Relaxed crystal structures

Al4Si3 (P4/mmm), relaxed in r2SCAN:
{"group": "P4/mmm", "cell": {"a": 2.722, "c": 15.506}, "sites": [["Al", "2g", 0, 0, 0.4128], ["Al", "2h", 0.5, 0.5, 0.283], ["Si", "1a", 0, 0, 0], ["Si", "2g", 0, 0, 0.1588]]}

Al4Si3 (R-3m), relaxed in r2SCAN:
{"group": "R-3m", "cell": {"a": 4.059, "c": 31.049}, "sites": [["Al", "6c", 0, 0, 0.2987], ["Al", "6c", 0, 0, 0.1361], ["Si", "3a", 0, 0, 0], ["Si", "6c", 0, 0, 0.2201]]}

Al4Si3 (Pmma), relaxed in r2SCAN:
{"group": "Pmma", "cell": {"a": 3.866, "b": 3.93, "c": 16.595}, "sites": [["Si", "2e", 0.25, 0, 0.0407], ["Si", "2f", 0.25, 0.5, 0.1214], ["Si", "2f", 0.75, 0.5, 0.2082], ["Al", "2e", 0.75, 0, 0.3079], ["Al", "2f", 0.25, 0.5, 0.3197], ["Al", "2e", 0.25, 0, 0.4359], ["Al", "2f", 0.75, 0.5, 0.4405]]}

Al4Si3 (P-4m2), relaxed in r2SCAN:
{"group": "P-4m2", "cell": {"a": 3.939, "c": 25.457}, "sites": [["Si", "1a", 0, 0, 0], ["Si", "2g", 0, 0.5, 0.0526], ["Si", "2f", 0.5, 0.5, 0.105], ["Si", "2g", 0.5, 0, 0.1577], ["Si", "2e", 0, 0, 0.2099], ["Al", "2g", 0, 0.5, 0.2669], ["Al", "2e", 0, 0, 0.342], ["Al", "2f", 0.5, 0.5, 0.3418], ["Al", "2g", 0, 0.5, 0.4226], ["Al", "2g", 0.5, 0, 0.42], ["Al", "1d", 0, 0, 0.5], ["Al", "1c", 0.5, 0.5, 0.5]]}

Al4Si3 (P-4m2), relaxed in r2SCAN:
{"group": "P-4m2", "cell": {"a": 3.926, "c": 90.095}, "sites": [["Si", "1a", 0, 0, 0], ["Si", "2g", 0, 0.5, 0.0149], ["Si", "2f", 0.5, 0.5, 0.0298], ["Si", "2g", 0.5, 0, 0.0447], ["Si", "2e", 0, 0, 0.0596], ["Si", "2g", 0, 0.5, 0.0744], ["Si", "2f", 0.5, 0.5, 0.0893], ["Si", "2g", 0.5, 0, 0.1042], ["Si", "2e", 0, 0, 0.1191], ["Si", "2g", 0, 0.5, 0.134], ["Si", "2f", 0.5, 0.5, 0.1489], ["Si", "2g", 0.5, 0, 0.1638], ["Si", "2e", 0, 0, 0.1787], ["Si", "2g", 0, 0.5, 0.1936], ["Si", "2f", 0.5, 0.5, 0.2084], ["Si", "2g", 0.5, 0, 0.2233], ["Si", "2e", 0, 0, 0.2381], ["Al", "2g", 0, 0.5, 0.2545], ["Al", "2e", 0, 0, 0.2759], ["Al", "2f", 0.5, 0.5, 0.2758], ["Al", "2g", 0, 0.5, 0.2988], ["Al", "2g", 0.5, 0, 0.2982], ["Al", "2e", 0, 0, 0.321], ["Al", "2f", 0.5, 0.5, 0.321], ["Al", "2g", 0, 0.5, 0.3434], ["Al", "2g", 0.5, 0, 0.3432], ["Al", "2e", 0, 0, 0.3657], ["Al", "2f", 0.5, 0.5, 0.3657], ["Al", "2g", 0, 0.5, 0.3881], ["Al", "2g", 0.5, 0, 0.3881], ["Al", "2e", 0, 0, 0.4105], ["Al", "2f", 0.5, 0.5, 0.4105], ["Al", "2g", 0, 0.5, 0.4329], ["Al", "2g", 0.5, 0, 0.4329], ["Al", "2e", 0, 0, 0.4553], ["Al", "2f", 0.5, 0.5, 0.4553], ["Al", "2g", 0, 0.5, 0.4777], ["Al", "2g", 0.5, 0, 0.4776], ["Al", "1d", 0, 0, 0.5], ["Al", "1c", 0.5, 0.5, 0.5]]}

Al4Si3 (P-4m2), relaxed in r2SCAN:
{"group": "P-4m2", "cell": {"a": 3.845, "c": 24.717}, "sites": [["Si", "1a", 0, 0, 0], ["Si", "2g", 0, 0.5, 0.055], ["Si", "2f", 0.5, 0.5, 0.1101], ["Si", "2g", 0.5, 0, 0.1674], ["Si", "2e", 0, 0, 0.2317], ["Al", "2f", 0.5, 0.5, 0.2485], ["Al", "2g", 0, 0.5, 0.3292], ["Al", "2g", 0.5, 0, 0.3307], ["Al", "2e", 0, 0, 0.4135], ["Al", "2f", 0.5, 0.5, 0.4155], ["Al", "2g", 0, 0.5, 0.5]]}

Al4Si3 (R3), relaxed in r2SCAN:
{"group": "R3", "cell": {"a": 7.297, "c": 6.776}, "sites": [["Al", "3a", 0, 0, 0], ["Al", "9b", 0.145, 0.4293, 0.0175], ["Si", "9b", 0.8568, 0.5786, 1.0105]]}

Al4Si3 (Pmma), relaxed in r2SCAN:
{"group": "Pmma", "cell": {"a": 3.924, "b": 3.883, "c": 32.874}, "sites": [["Al", "2e", 0.25, 0, 0.0307], ["Al", "2e", 0.25, 0, 0.1547], ["Al", "2e", 0.25, 0, 0.778], ["Al", "2e", 0.25, 0, 0.9061], ["Al", "2f", 0.25, 0.5, 0.0931], ["Al", "2f", 0.25, 0.5, 0.2154], ["Al", "2f", 0.25, 0.5, 0.8429], ["Al", "2f", 0.25, 0.5, 0.9685], ["Si", "2e", 0.25, 0, 0.2722], ["Si", "2e", 0.25, 0, 0.4384], ["Si", "2e", 0.25, 0, 0.6023], ["Si", "2f", 0.25, 0.5, 0.3158], ["Si", "2f", 0.25, 0.5, 0.4796], ["Si", "2f", 0.25, 0.5, 0.6434]]}
